Relaxed point defects in CdAlON (Pca21)

Each is one defect in a periodic cell, named by the atoms that it adds and removes. Nearby atoms may have rearranged, and its site needn't be the most stable one. Unless it was free, the lattice is the bulk crystal's, which may come from another functional.

O in place of one Al atom (Al15Cd16N16O17, charge +1), loosely relaxed in r2SCAN:
64
Lattice="-5.6965 -6.8236 5.2339 5.6965 -6.8236 5.2339 -5.6965 6.8236 5.2339" pbc="T T T"
Cd -0.405 -1.057 2.575
O -2.672 -1.092 2.751
N -2.26 -3.949 3.298
N 0.625 -2.831 3.306
Al -2.314 2.762 5.125
Cd -5.386 -5.789 5.207
Cd 0.44 -5.613 5.179
Al -2.371 -4.105 5.19
Al 3.382 -4.112 5.166
Al 0.499 -2.659 5.175
Al -5.2 -2.62 5.241
Cd -2.491 -1.014 5.202
Al -5.21 4.148 5.157
Cd -5.285 1.024 5.332
O -3.175 -5.686 5.521
O 2.676 -5.74 5.529
O -0.276 -1.073 5.564
O -2.924 1.12 5.57
O -5.861 -1.044 5.787
N -0.666 -3.915 5.939
N 2.216 -2.842 5.9
N -6.392 2.893 5.92
N -3.482 3.983 5.922
N -6.309 -3.948 5.976
N -3.497 -2.802 5.991
Cd -0.37 -7.811 7.599
Al -3.355 -9.503 7.795
Al 2.251 -9.53 7.806
Cd -3.232 -5.845 7.804
Cd 2.427 -5.776 7.839
Al -6.239 -4.224 7.828
Al -0.485 -4.144 7.794
Al -6.229 2.721 7.784
Al -3.276 -2.714 7.853
Cd -0.4 -1.016 7.881
Cd -3.208 1.025 7.871
O -5.451 1.113 8.08
O -2.601 -7.906 8.173
O -5.488 -5.809 8.174
O 0.238 -5.746 8.245
O -8.313 -1.079 8.156
Cd -6.047 -1.032 8.22
O -2.655 -1.086 8.259
N -2.174 -10.797 8.5
N -7.922 -3.97 8.524
N -2.202 -4.049 8.525
N 0.632 -2.83 8.533
N 0.586 -9.563 8.582
N -5.009 -2.997 8.742
Al -2.332 -4.272 10.345
O -5.049 -2.99 10.405
Cd -2.332 -7.905 10.481
Cd -5.23 -5.91 10.456
Cd -2.587 -1.064 10.531
Cd -8.254 -0.972 10.483
O -6.119 -0.699 10.646
O -0.298 -1.066 10.738
O -3.032 -5.845 10.784
N -6.092 -3.97 11.039
N -3.656 -3.035 11.058
Al -3.362 -9.494 13.001
Al -6.139 -4.075 13.049
Cd -3.189 -5.826 13.104
O -5.463 -5.715 13.336

O in place of one Al atom (Al15Cd16N16O17, charge +3), loosely relaxed in r2SCAN:
64
Lattice="-5.6965 -6.8236 5.2339 5.6965 -6.8236 5.2339 -5.6965 6.8236 5.2339" pbc="T T T"
Cd -0.399 -1.003 2.618
O -2.683 -1.082 2.826
N 0.609 -2.796 3.334
N -2.274 -3.94 3.414
Al 3.25 -4.158 5.11
Cd -5.37 -5.893 5.166
Cd 0.32 -5.683 5.222
Al 0.441 -2.663 5.2
Al -5.388 -2.617 5.229
Cd -2.579 -1.011 5.206
Al -5.207 4.142 5.202
Al -2.421 -4.193 5.272
Cd -5.305 1.052 5.295
O -2.908 1.148 5.502
O -3.182 -5.76 5.598
O 2.534 -5.749 5.564
O -0.388 -1.091 5.591
O -5.994 -0.992 5.623
N 2.169 -2.839 5.917
N -3.465 4.005 5.924
N -0.734 -3.915 6
N -6.396 2.887 5.989
N -3.722 -2.842 6.119
N -4.751 -2.874 7.52
Cd -0.373 -7.796 7.633
Al -6.152 -4.192 7.576
Al -3.377 -9.477 7.793
Al -0.43 -4.152 7.838
Cd -3.261 1.028 7.822
Al 2.254 -9.526 7.939
Cd -3.243 -5.81 7.876
Cd 2.51 -5.704 7.869
Al -3.021 -2.633 7.905
Cd -0.28 -1.032 7.907
Al -6.234 2.735 7.852
Cd -6.002 -1.046 8.049
O -8.272 -1.043 8.146
O -5.48 1.116 8.137
O -2.599 -7.885 8.165
O 0.3 -5.752 8.218
O -5.478 -5.721 8.241
O -2.511 -1.016 8.292
N -2.248 -10.81 8.468
N -7.74 -3.866 8.51
N 0.566 -9.556 8.618
N -2.142 -4.034 8.613
N 0.7 -2.856 8.58
Al -8.024 -4.022 10.329
Al -2.315 -4.251 10.418
Cd -2.472 -7.86 10.462
Cd -5.333 -5.938 10.492
Cd -8.144 -1.001 10.466
O -5.027 -3.16 10.648
Cd -2.616 -1.014 10.581
O -5.965 -0.908 10.586
O -3.163 -5.752 10.819
O -0.348 -1.107 10.785
N -0.721 -10.915 10.984
N -3.763 -3.017 11.238
N -6.034 -3.807 11.255
Al -3.306 -9.469 13.008
Cd -3.162 -5.81 13.133
Al -6.174 -4.105 13.217
O -5.441 -5.724 13.265

O in place of one Al atom (Al15Cd16N16O17, charge -1), loosely relaxed in r2SCAN:
64
Lattice="-5.6965 -6.8236 5.2339 5.6965 -6.8236 5.2339 -5.6965 6.8236 5.2339" pbc="T T T"
Cd -0.42 -1.011 2.623
O -2.675 -1.113 2.779
N -2.249 -3.956 3.254
N 0.607 -2.798 3.32
Al -2.352 -4.105 5.146
Cd 0.471 -5.616 5.168
Al -5.2 -2.641 5.193
Al 0.504 -2.623 5.183
Cd -2.442 -0.986 5.173
Cd -5.527 0.973 5.234
O -3.353 1.011 5.242
Al -2.449 2.614 5.182
Al -5.217 4.155 5.18
Al 3.358 -4.097 5.294
Cd -5.326 -5.781 5.399
O -3.086 -5.706 5.548
O -0.227 -1.022 5.536
O -5.98 5.758 5.559
O 2.664 -5.709 5.687
O -5.931 -1.095 5.727
N -0.652 -3.896 5.904
N -3.473 -2.793 5.908
N -6.372 2.887 5.918
N -6.301 -3.914 6.025
N 2.19 -2.803 5.976
N -3.525 3.964 5.964
Cd -0.345 -7.913 7.531
Cd -3.089 1.101 7.623
Al 2.25 -9.54 7.713
Al -3.359 -9.516 7.841
Cd -3.17 -5.819 7.838
Al -0.464 -4.124 7.753
Al -3.214 -2.663 7.752
Cd -0.309 -0.955 7.836
Al -6.201 2.723 7.774
Al -6.172 -4.128 7.877
Cd 2.413 -5.781 7.961
O 0.174 -5.77 8.126
O -2.564 -1.026 8.118
O -5.385 1.138 8.077
O -2.594 -7.903 8.168
O -5.438 -5.751 8.166
O -8.283 -1.057 8.18
Cd -5.976 -1.015 8.225
N 0.577 -9.651 8.523
N -2.161 -3.996 8.492
N -7.873 -3.934 8.584
N 0.645 -2.824 8.553
N -2.265 -10.772 8.698
N -4.851 -2.909 8.673
O -4.766 -3.19 10.146
Al -2.301 -4.174 10.325
Cd -2.553 -0.942 10.419
Cd -2.407 -7.882 10.479
Cd -5.265 -5.676 10.481
Cd -8.212 -1.042 10.501
O -6.075 -0.73 10.605
O -3.027 -5.763 10.755
N -3.503 -2.856 10.928
N -6.77 -4.616 11.488
Al -3.33 -9.482 13.061
Cd -3.211 -5.82 13.105
Al -6.269 -4.227 13.166
O -5.389 -5.752 13.65

O in place of one Al atom (Al15Cd16N16O17, charge -3), loosely relaxed in r2SCAN:
64
Lattice="-5.6965 -6.8236 5.2339 5.6965 -6.8236 5.2339 -5.6965 6.8236 5.2339" pbc="T T T"
Cd -0.452 -1.056 2.569
O -2.648 -1.081 3.006
N -2.161 -4.025 3.332
N 0.63 -2.808 3.319
Cd 0.487 -5.478 5.175
Al -2.315 -4.099 5.182
Al 3.351 -4.137 5.191
Al -5.16 -2.655 5.214
Al 0.525 -2.547 5.179
Cd -5.398 0.941 5.182
Al -2.354 2.757 5.182
Al -5.233 4.134 5.16
Cd -2.356 -0.947 5.276
Cd -5.329 -5.86 5.37
O -3.183 1.105 5.426
O -0.111 -0.896 5.525
O 2.668 -5.756 5.596
O -3.091 -5.68 5.596
O -5.885 -1.092 5.667
N -6.332 -3.981 5.863
N -0.633 -3.801 5.946
N -3.411 -2.774 5.869
N 2.223 -2.827 5.927
N -6.268 2.793 5.906
N -3.575 3.999 5.938
Cd -0.261 -8.053 7.379
Al -6.196 -4.131 7.723
Al -3.33 -2.706 7.748
Cd -3.206 1.046 7.721
Al 2.367 -9.553 7.828
Al -3.351 -9.502 7.789
Al -0.472 -4.115 7.778
Cd -0.347 -0.996 7.825
Al -6.168 2.685 7.766
Cd -3.121 -5.82 7.86
Cd 2.435 -5.81 7.92
O -5.457 -5.804 8
O 0.194 -5.775 8.082
O -2.602 -1.055 8.115
O -5.403 1.097 8.115
O -2.562 -7.918 8.155
O -8.312 -1.067 8.159
Cd -5.948 -1.113 8.347
N -4.978 -3.004 8.391
N -7.896 -3.989 8.53
N -2.162 -3.97 8.533
N 0.657 -2.829 8.534
N -2.259 -10.816 8.58
N 0.64 -9.681 8.576
Cd -5.022 -5.304 10.206
Al -2.272 -4.104 10.41
Cd -2.786 -1.093 10.431
Cd -2.337 -7.898 10.466
Cd -8.238 -1.013 10.487
O -6.136 -0.504 10.571
O -2.922 -5.786 10.73
O -0.339 -1.11 10.743
O -6.613 -2.978 11.071
N -3.337 -2.931 11.271
N -6.501 -4.428 11.407
Al -3.327 -9.5 13.027
Cd -3.198 -5.8 13.041
Al -6.188 -4.216 13.207
O -5.403 -5.794 13.585

O in place of one Al atom (Al15Cd16N16O17, charge +2, atomic moments summing to 0.8 μB), loosely relaxed in r2SCAN:
64
Lattice="-5.6965 -6.8236 5.2339 5.6965 -6.8236 5.2339 -5.6965 6.8236 5.2339" pbc="T T T"
Cd -0.41 -1.008 2.605
O -2.682 -1.071 2.862
N 0.608 -2.794 3.334
N -2.276 -3.93 3.409
Al 3.254 -4.161 5.112
Cd -5.393 -5.886 5.188
Cd 0.32 -5.65 5.226
Al -5.379 -2.616 5.219
Al 0.442 -2.65 5.202
Cd -2.577 -1.005 5.216
Al -5.21 4.136 5.204
Al -2.431 -4.178 5.267
Cd -5.317 1.046 5.288
O -2.922 1.153 5.497
O 2.541 -5.756 5.569
O -3.195 -5.741 5.606
O -0.372 -1.071 5.593
O -5.98 -0.997 5.641
N 2.164 -2.849 5.92
N -3.465 4.001 5.923
N -0.746 -3.886 6.003
N -6.396 2.878 5.985
N -3.718 -2.83 6.122
N -4.744 -2.871 7.546
Cd -0.363 -7.811 7.589
Al -6.144 -4.182 7.582
Al -3.373 -9.484 7.792
Al -0.433 -4.147 7.839
Cd -3.26 1.024 7.813
Al -6.237 2.735 7.848
Al 2.243 -9.515 7.913
Cd -3.229 -5.815 7.885
Cd 2.514 -5.7 7.883
Al -3.013 -2.642 7.909
Cd -0.271 -1.016 7.914
Cd -5.994 -1.055 8.108
O -8.281 -1.043 8.134
O -5.474 1.122 8.136
O -2.595 -7.893 8.163
O 0.299 -5.752 8.199
O -5.472 -5.732 8.2
O -2.503 -1.019 8.285
N -2.246 -10.819 8.473
N -7.734 -3.864 8.517
N 0.563 -9.548 8.615
N -2.134 -4.042 8.623
N 0.697 -2.853 8.58
Al -2.343 -4.246 10.438
Al -7.971 -4.016 10.353
Cd -2.452 -7.882 10.465
Cd -5.32 -5.912 10.465
Cd -8.185 -0.986 10.46
O -5.017 -3.211 10.608
Cd -2.668 -1.046 10.584
O -6.014 -0.848 10.557
O -3.135 -5.796 10.801
O -0.362 -1.112 10.78
N -0.727 -10.892 10.998
N -6.07 -3.884 11.242
N -3.708 -3.043 11.234
Al -3.305 -9.476 13.012
Cd -3.167 -5.799 13.115
Al -6.168 -4.1 13.189
O -5.432 -5.723 13.338

O in place of one Al atom (Al15Cd16N16O17, charge -2, atomic moments summing to 0.7 μB), loosely relaxed in r2SCAN:
64
Lattice="-5.6965 -6.8236 5.2339 5.6965 -6.8236 5.2339 -5.6965 6.8236 5.2339" pbc="T T T"
Cd -0.442 -1.033 2.561
O -2.636 -1.087 3.013
N -2.182 -4.007 3.335
N 0.625 -2.79 3.326
Cd 0.532 -5.465 5.171
Al -2.324 -4.116 5.192
Al 3.371 -4.126 5.207
Al -5.169 -2.643 5.199
Al 0.518 -2.574 5.189
Cd -5.391 0.957 5.194
Al -2.34 2.737 5.155
Al -5.203 4.113 5.18
Cd -5.32 -5.835 5.342
Cd -2.398 -0.969 5.276
O -3.162 1.094 5.437
O -5.965 5.724 5.518
O -3.108 -5.69 5.602
O 2.704 -5.749 5.603
O -0.155 -0.954 5.582
O -5.879 -1.086 5.695
N -6.308 -3.969 5.908
N -3.442 -2.797 5.902
N 2.224 -2.824 5.923
N -6.287 2.803 5.914
N -0.643 -3.821 5.957
N -3.53 3.966 5.955
Cd -0.253 -8.041 7.31
Cd -3.191 1.068 7.726
Al -3.35 -9.502 7.808
Al 2.358 -9.541 7.805
Al -6.236 -4.172 7.763
Al -0.483 -4.136 7.792
Al -3.261 -2.677 7.76
Al -6.179 2.708 7.773
Cd -3.129 -5.831 7.875
Cd 2.4 -5.835 7.915
Cd -0.338 -1.011 7.904
O -2.548 -7.921 8.148
O -5.445 -5.771 8.121
O 0.173 -5.799 8.097
O -2.589 -1.036 8.129
O -5.386 1.133 8.108
O -8.344 -1.076 8.164
N -5.022 -2.875 8.262
Cd -6.037 -0.992 8.276
N -7.929 -4.02 8.509
N -2.18 -3.973 8.545
N -2.237 -10.807 8.592
N 0.628 -9.644 8.559
N 0.653 -2.856 8.552
Cd -5.124 -5.668 10.399
Al -2.301 -4.11 10.42
Cd -2.326 -7.9 10.451
Cd -2.712 -1.067 10.456
Cd -8.245 -1.028 10.501
O -6.16 -0.467 10.527
O -2.938 -5.795 10.747
O -6.465 -3.005 10.735
N -3.354 -2.896 11.239
N -6.459 -4.337 11.357
Al -3.345 -9.515 13.023
Cd -3.192 -5.798 13.064
Al -6.183 -4.185 13.177
O -5.423 -5.77 13.55

N in place of one Cd atom (Al16Cd15N17O16, charge +1), loosely relaxed in r2SCAN:
64
Lattice="-5.6965 -6.8236 5.2339 5.6965 -6.8236 5.2339 -5.6965 6.8236 5.2339" pbc="T T T"
Cd -0.341 -1.015 2.536
O -2.609 -1.07 2.96
N -2.208 -3.953 3.316
N 0.643 -2.853 3.334
Al 2.992 -4.197 4.983
Al -4.928 -2.418 4.986
Cd 0.247 -5.806 5.242
Al -2.297 -4.125 5.176
Al 0.502 -2.663 5.195
Cd -5.355 1.013 5.226
Al -2.399 2.69 5.175
Al -5.218 4.108 5.184
N -5.48 -5.454 5.262
Cd -2.302 -1 5.261
O 2.549 -5.784 5.528
O -3.096 1.056 5.512
O -5.958 5.686 5.547
O -2.895 -5.741 5.573
O -5.945 -1.135 5.565
O -0.159 -1.076 5.644
N -6.039 -4.595 5.748
N -0.608 -3.942 5.944
N -3.446 -2.814 5.914
N 2.255 -2.848 5.918
N -6.327 2.808 5.937
N -3.503 3.969 5.924
Al -3.38 -9.494 7.767
Al 2.383 -9.502 7.754
Cd -0.463 -7.821 7.77
Cd -3.271 -5.777 7.777
Cd 2.431 -5.837 7.848
Al -0.522 -4.128 7.801
Al -3.332 -2.678 7.791
Cd -3.256 0.985 7.78
Al -6.203 2.684 7.798
Cd -6.134 -1.016 7.884
O -8.351 -1.085 8.146
O -2.605 -1.066 8.138
Cd -0.314 -0.972 8.055
O -2.66 -7.891 8.17
O 0.201 -5.765 8.165
O -5.471 1.062 8.172
O -5.46 -5.785 8.341
Al -6.166 -4.206 8.384
N -2.21 -10.815 8.491
N 0.621 -9.629 8.464
N -7.951 -4.013 8.518
N -2.234 -3.988 8.545
N -5.047 -2.798 8.534
N 0.638 -2.872 8.553
Al -2.334 -4.148 10.415
Al -5.161 -2.624 10.422
Cd -2.416 -1.03 10.445
Cd -2.503 -7.818 10.458
Cd -8.299 -1.001 10.468
Cd -5.219 -5.838 10.691
O -5.968 -1.061 10.745
O -3.008 -5.756 10.859
N -6.347 -3.939 11.039
N -3.469 -2.83 11.142
Al -6.205 -4.116 12.933
Al -3.372 -9.523 13.025
O -5.476 -5.719 13.107
Cd -3.263 -5.783 13.24

N in place of one Cd atom (Al16Cd15N17O16, charge +3), loosely relaxed in r2SCAN:
64
Lattice="-5.6965 -6.8236 5.2339 5.6965 -6.8236 5.2339 -5.6965 6.8236 5.2339" pbc="T T T"
Cd -0.347 -1.007 2.446
O -2.583 -1.076 2.915
N -2.225 -3.95 3.291
N 0.625 -2.801 3.327
Al 3.081 -4.215 5.041
Al -4.939 -2.378 5.022
Cd 0.298 -5.839 5.203
Al -2.338 -4.106 5.151
Al 0.512 -2.672 5.198
Cd -2.285 -0.986 5.199
Cd -5.339 1.033 5.24
Al -2.335 2.661 5.152
Al -5.173 4.104 5.151
O -5.916 5.722 5.442
O 2.555 -5.796 5.534
O -3.109 -5.692 5.498
O -3.079 1.052 5.488
N -6.111 -4.563 5.649
O -5.959 -1.098 5.591
O -0.129 -1.066 5.74
N -0.624 -3.989 5.916
N 2.269 -2.858 5.912
N -3.427 -2.769 5.905
N -6.329 2.86 5.929
N -3.458 3.95 5.907
Al 2.375 -9.493 7.729
Cd -0.444 -7.767 7.722
Cd -3.255 -5.763 7.75
Al -3.4 -9.464 7.758
Al -0.504 -4.17 7.782
Al -3.322 -2.672 7.779
Cd -3.289 0.994 7.752
Al -6.199 2.725 7.793
Cd 2.448 -5.833 7.864
Cd -6.099 -1.046 7.904
Al -6.132 -4.248 8.015
Cd -0.401 -1.122 8.012
O -2.64 -7.876 8.123
O -5.506 1.077 8.135
O 0.228 -5.772 8.18
O -8.343 -1.095 8.158
O -2.605 -1.046 8.153
O -5.437 -5.818 8.275
N -2.261 -10.815 8.505
N 0.625 -9.569 8.484
N -7.869 -4.018 8.49
N -2.212 -3.984 8.523
N -5.047 -2.869 8.495
N 0.681 -2.922 8.53
N 0.161 -12.18 10.182
Cd -2.487 -7.839 10.405
Al -2.335 -4.128 10.39
Al -5.18 -2.694 10.386
Cd -5.215 -5.842 10.539
Cd -8.329 -0.965 10.472
Cd -2.43 -1.027 10.47
O -6.01 -1.117 10.692
O -3.019 -5.756 10.832
N -3.485 -2.833 11.121
N -6.298 -4.044 11.171
Al -3.33 -9.542 13.015
Al -6.285 -3.921 13.007
Cd -3.007 -5.831 13.118
O -5.55 -5.541 14.15

N in place of one Cd atom (Al16Cd15N17O16, charge -3), loosely relaxed in r2SCAN:
64
Lattice="-5.6965 -6.8236 5.2339 5.6965 -6.8236 5.2339 -5.6965 6.8236 5.2339" pbc="T T T"
Cd -0.32 -0.983 2.587
O -2.587 -1.065 2.99
N -2.197 -3.984 3.327
N 0.63 -2.858 3.304
Al -2.299 -4.129 5.196
Al -5.16 -2.734 5.207
Al 0.55 -2.683 5.174
Cd -5.26 1.004 5.235
Al -2.285 2.722 5.217
Al -5.171 4.075 5.239
Cd 0.412 -5.754 5.251
Cd -2.331 -1.001 5.352
O -5.872 -1.056 5.547
O -0.126 -1.083 5.481
O -3.051 1.098 5.532
O -2.855 -5.758 5.584
O 2.642 -5.719 5.595
O -5.91 5.635 5.596
N -0.59 -3.943 5.949
N -6.306 2.765 5.946
N -6.327 -3.865 6.014
N -3.425 -2.819 5.956
N 2.23 -2.841 5.956
N -3.456 3.98 5.966
O -0.913 0.819 7.25
Cd -3.342 -5.753 7.746
Al -3.354 -9.489 7.831
Al 2.363 -9.499 7.829
Cd -0.423 -7.873 7.85
Al -0.495 -4.16 7.804
Al -6.186 -4.124 7.799
Al -3.34 -2.702 7.835
Cd -6.053 -1.049 7.847
Al -6.196 2.662 7.811
Cd 2.507 -5.799 7.907
Cd -3.132 1.035 7.917
O 0.236 -5.782 8.148
Cd -0.33 -1.09 8.146
O -2.666 -7.843 8.189
O -8.285 -1.092 8.178
O -5.435 1.056 8.184
O -5.502 -5.73 8.283
O -2.673 -1.115 8.285
N -2.223 -10.703 8.618
N 0.65 -9.626 8.562
N -7.893 -3.981 8.585
N -2.202 -4.015 8.564
N 0.678 -2.935 8.599
N -5.037 -2.846 8.581
Al -2.326 -4.152 10.438
Al -5.131 -2.62 10.431
Al -2.251 -10.934 10.466
Cd -2.449 -7.845 10.515
Cd -8.204 -1.01 10.482
Cd -2.369 -0.97 10.547
Cd -5.324 -5.744 10.566
O -3.058 -5.752 10.828
O -5.874 -1.002 10.776
N -6.299 -3.807 11.188
N -3.423 -2.814 11.188
Al -3.325 -9.532 13.046
Al -6.228 -4.127 13.074
Cd -3.374 -5.783 13.207
N -5.522 -5.761 13.638

N in place of one Cd atom (Al16Cd15N17O16, charge +2, atomic moments summing to 0.8 μB), loosely relaxed in r2SCAN:
64
Lattice="-5.6965 -6.8236 5.2339 5.6965 -6.8236 5.2339 -5.6965 6.8236 5.2339" pbc="T T T"
Cd -0.35 -0.999 2.396
O -2.584 -1.072 2.908
N -2.23 -3.948 3.286
N 0.605 -2.78 3.316
Al -4.975 -2.445 5.042
Al 3.158 -4.197 5.059
Al -2.318 2.654 5.149
Al -5.18 4.072 5.144
Cd 0.304 -5.825 5.219
Al -2.303 -4.113 5.152
Al 0.531 -2.651 5.195
Cd -2.286 -1.01 5.202
Cd -5.334 1 5.227
O 2.564 -5.779 5.532
O -2.928 -5.734 5.515
O -3.07 1.04 5.478
O -5.951 -1.12 5.612
O -0.126 -1.052 5.758
N -0.599 -3.958 5.913
N -3.427 -2.798 5.897
N 2.281 -2.847 5.901
N -6.319 2.813 5.924
N -3.463 3.935 5.902
Al 2.365 -9.488 7.73
Cd -0.452 -7.781 7.7
Cd -3.254 -5.765 7.728
Al -3.41 -9.469 7.756
Al -0.499 -4.161 7.773
Al -3.321 -2.687 7.772
Cd -3.286 1.005 7.756
Al -6.201 2.72 7.79
Cd 2.448 -5.826 7.863
Al -6.136 -4.25 7.881
Cd -6.091 -1.046 7.93
O -2.646 -7.878 8.126
O -8.345 -1.093 8.149
O -2.61 -1.051 8.136
Cd -0.382 -1.091 8.059
O -5.439 -5.815 8.24
O 0.222 -5.778 8.157
O -5.503 1.078 8.157
N -2.291 -10.799 8.497
N 0.622 -9.552 8.483
N -7.854 -4.016 8.485
N -2.206 -3.99 8.524
N -5.049 -2.893 8.481
N 0.69 -2.929 8.523
N 0.109 -12.119 10.313
Cd -2.476 -7.826 10.411
Al -2.327 -4.144 10.392
Al -5.179 -2.726 10.376
Cd -5.232 -5.833 10.499
Cd -8.312 -1.004 10.465
Cd -2.459 -1.023 10.458
O -0.252 -1.15 10.634
O -5.979 -1.127 10.666
O -3.036 -5.757 10.845
N -0.525 -11.225 10.93
N -3.48 -2.845 11.117
N -6.297 -4.05 11.201
Al -3.326 -9.546 13.005
Al -6.288 -3.947 13.054
Cd -3.051 -5.828 13.151
O -5.638 -5.438 14.238

N in place of one Cd atom (Al16Cd15N17O16, charge -2, atomic moments summing to 0.7 μB), loosely relaxed in r2SCAN:
64
Lattice="-5.6965 -6.8236 5.2339 5.6965 -6.8236 5.2339 -5.6965 6.8236 5.2339" pbc="T T T"
Cd -0.319 -0.952 2.553
O -2.572 -1.042 2.942
N -2.2 -3.954 3.31
N 0.613 -2.814 3.315
Cd 0.377 -5.77 5.231
Al -2.294 -4.133 5.176
Al -5.177 -2.719 5.2
Al 0.537 -2.662 5.172
Cd -2.466 -1.037 5.231
Al -2.304 2.694 5.198
Al -5.174 4.091 5.214
Cd -5.228 1.016 5.272
O -2.817 -5.778 5.545
O 2.612 -5.713 5.522
O -5.86 -1.043 5.569
O -0.208 -1.048 5.573
O -2.988 1.068 5.612
O -5.889 5.636 5.622
N -3.449 -2.862 5.929
N 2.224 -2.818 5.936
N -6.302 2.775 5.933
N -6.339 -3.882 5.978
N -0.592 -3.933 5.953
N -3.458 3.957 5.954
Cd -3.358 -5.749 7.698
Al -3.385 -9.46 7.813
Al 2.379 -9.469 7.782
Cd -0.453 -7.782 7.835
Cd 2.509 -5.795 7.815
Al -0.492 -4.201 7.809
Al -6.201 -4.139 7.774
Al -3.384 -2.74 7.801
Cd -0.517 -1.396 7.787
Al -6.193 2.692 7.799
Cd -6.023 -1.03 7.861
Cd -3.094 1.054 7.944
O -2.682 -7.825 8.18
O 0.271 -5.778 8.174
O -8.268 -1.115 8.173
O -2.748 -1.118 8.161
O -5.42 1.089 8.18
O -5.493 -5.722 8.309
N 0.67 -9.503 8.547
N -2.21 -4.021 8.549
N -2.22 -10.667 8.573
N -7.904 -4.009 8.572
N 0.689 -2.964 8.587
N -5.066 -2.867 8.567
O -0.696 0.515 8.665
Al -2.268 -10.925 10.434
Al -2.323 -4.153 10.432
Al -5.144 -2.649 10.411
Cd -2.312 -0.962 10.444
Cd -2.42 -7.832 10.511
Cd -8.219 -1.038 10.477
Cd -5.279 -5.752 10.584
O -5.902 -1.044 10.769
O -3.05 -5.748 10.861
N -3.427 -2.797 11.148
N -6.308 -3.897 11.186
Al -3.323 -9.543 13.034
Al -6.231 -3.879 13.052
Cd -3.267 -5.833 13.274
N -5.434 -5.509 13.428

N in place of one Al atom (Al15Cd16N17O16, charge -2), loosely relaxed in r2SCAN:
64
Lattice="-5.6965 -6.8236 5.2339 5.6965 -6.8236 5.2339 -5.6965 6.8236 5.2339" pbc="T T T"
Cd -0.437 -0.991 2.614
O -2.689 -1.134 2.734
N -2.259 -3.945 3.245
N 0.601 -2.777 3.313
Cd 0.486 -5.643 5.141
Al -2.351 -4.097 5.137
O -3.412 1.006 5.137
Al -5.202 -2.64 5.181
Al 0.503 -2.625 5.176
Cd -2.451 -0.969 5.16
Cd -5.572 0.985 5.214
Al -2.486 2.591 5.185
Al -5.222 4.162 5.173
Al 3.361 -4.074 5.306
Cd -5.327 -5.775 5.418
O -3.081 -5.697 5.547
O -0.229 -1.027 5.53
O -5.976 5.764 5.55
O 2.678 -5.686 5.7
O -5.937 -1.092 5.702
N -0.647 -3.907 5.883
N -3.479 -2.794 5.908
N -6.396 2.917 5.913
N -6.297 -3.894 6.044
N 2.183 -2.794 5.985
N -3.537 3.955 5.963
Cd -0.348 -7.906 7.522
Cd -3.087 1.101 7.612
Al 2.23 -9.554 7.685
Al -0.46 -4.118 7.732
Al -3.193 -2.641 7.747
Al -3.366 -9.512 7.838
Cd -3.164 -5.819 7.834
Cd -0.286 -0.935 7.827
Al -6.211 2.752 7.767
Al -6.177 -4.106 7.891
Cd 2.403 -5.782 7.951
O 0.154 -5.763 8.105
O -2.533 -1.024 8.107
O -5.378 1.183 8.058
O -2.602 -7.899 8.154
O -5.438 -5.732 8.164
O -8.317 -1.041 8.181
Cd -5.982 -1.006 8.17
N 0.566 -9.672 8.507
N -2.152 -3.986 8.473
N 0.645 -2.831 8.548
N -7.86 -3.906 8.604
N -2.269 -10.735 8.721
N -4.759 -3.021 8.797
N -4.722 -3.256 10.119
Al -2.302 -4.159 10.304
Cd -2.56 -0.938 10.41
Cd -2.418 -7.869 10.462
Cd -5.291 -5.661 10.486
Cd -8.208 -1.044 10.487
O -6.06 -0.766 10.569
O -3.026 -5.744 10.747
N -3.591 -2.877 10.871
N -6.89 -4.766 11.552
Al -3.333 -9.474 13.067
Cd -3.219 -5.81 13.091
Al -6.298 -4.243 13.177
O -5.383 -5.738 13.679

N in place of one Al atom (Al15Cd16N17O16, charge +1, atomic moments summing to 0.7 μB), loosely relaxed in r2SCAN:
64
Lattice="-5.6965 -6.8236 5.2339 5.6965 -6.8236 5.2339 -5.6965 6.8236 5.2339" pbc="T T T"
Cd -0.42 -1.047 2.551
O -2.694 -1.099 2.688
N -2.272 -3.937 3.286
N 0.62 -2.816 3.294
Al -5.207 4.155 5.146
Cd -5.389 -5.783 5.177
Cd 0.422 -5.641 5.175
Al -2.379 -4.099 5.185
Al 3.384 -4.095 5.153
Al 0.491 -2.661 5.166
Al -5.204 -2.625 5.243
Cd -2.527 -1.019 5.184
Cd -5.278 1.031 5.332
O -3.171 -5.693 5.513
O 2.666 -5.713 5.518
O -0.32 -1.098 5.575
O -2.907 1.127 5.556
O -5.864 -1.044 5.796
N -0.664 -3.934 5.926
N 2.217 -2.818 5.885
N -6.388 2.897 5.911
N -3.474 3.992 5.909
N -6.308 -3.953 5.984
N -3.508 -2.808 6.005
Cd -0.365 -7.809 7.607
Al -3.355 -9.49 7.785
Al 2.227 -9.542 7.759
Cd -3.253 -5.834 7.813
Cd 2.425 -5.764 7.826
Al -6.23 -4.213 7.842
Al -0.494 -4.141 7.787
Al -6.235 2.73 7.776
Al -3.315 -2.722 7.875
Cd -0.443 -1.02 7.895
Cd -3.213 1.039 7.862
O -5.458 1.122 8.075
O -2.599 -7.891 8.167
O -5.504 -5.804 8.215
O 0.233 -5.743 8.242
O -8.306 -1.071 8.153
Cd -6.03 -1.048 8.223
O -2.704 -1.085 8.262
N -2.165 -10.783 8.479
N -7.925 -3.958 8.508
N -2.208 -4.042 8.527
N 0.629 -2.825 8.519
N 0.585 -9.567 8.587
N -4.995 -3.07 8.925
Al -7.988 -4.048 10.344
N -4.958 -3.252 10.293
Al -2.34 -4.238 10.355
Cd -2.342 -7.864 10.481
Cd -5.291 -5.932 10.509
Cd -8.21 -0.972 10.483
Cd -2.64 -1.047 10.532
O -6.043 -0.781 10.623
O -0.314 -1.059 10.712
O -3.077 -5.804 10.785
N -6.057 -3.834 10.987
N -3.763 -3.023 10.999
Al -3.364 -9.48 12.988
Al -6.137 -4.053 13.001
Cd -3.189 -5.823 13.106
O -5.474 -5.708 13.275
